Relaxed crystal structures

AgTeO3 (P21/c), relaxed in r2SCAN:
{"group": "P2_1/c", "cell": {"a": 6.516, "b": 6.958, "c": 13.316, "beta": 90.73}, "sites": [["Ag", "4e", 0.0157, 0.1733, 0.428], ["Ag", "4e", 0.0321, 0.5513, 0.3109], ["Te", "4e", 0.3651, 0.1573, 0.6433], ["Te", "4e", 0.494, 0.636, 0.5898], ["O", "4e", 0.0806, 0.1457, 0.6409], ["O", "4e", 0.3093, 0.1529, 0.8037], ["O", "4e", 0.3083, 0.6729, 0.1311], ["O", "4e", 0.3336, 0.0543, 0.1614], ["O", "4e", 0.3388, 0.1846, 0.4854], ["O", "4e", 0.3398, 0.5812, 0.4647]]}

LiPaO3 (R-3c), relaxed in r2SCAN:
{"group": "R-3c", "cell": {"a": 5.461, "c": 15.354}, "sites": [["Li", "6a", 0, 0, 0.25], ["Pa", "6b", 0, 0, 0], ["O", "18e", 0.3514, 0, 0.25]]}

LiSbO3 (R3c), relaxed in r2SCAN:
{"group": "R3c", "cell": {"a": 5.112, "c": 13.559}, "sites": [["Li", "6a", 0, 0, 0.28], ["Sb", "6a", 0, 0, -0.0049], ["O", "18b", 0.0401, 0.3475, 0.0699]]}

NaPaO3 (R-3), relaxed in r2SCAN:
{"group": "R-3", "cell": {"a": 5.976, "c": 15.221}, "sites": [["Na", "6c", 0, 0, 0.3686], ["Pa", "6c", 0, 0, 0.1526], ["O", "18f", 0.3079, 0.0324, 0.2388]]}

NaPaO3 (R3c), relaxed in r2SCAN:
{"group": "R3c", "cell": {"a": 5.835, "c": 14.984}, "sites": [["Na", "6a", 0, 0, 0.268], ["Pa", "6a", 0, 0, -0.0071], ["O", "18b", 0.0698, 0.3447, 0.0703]]}
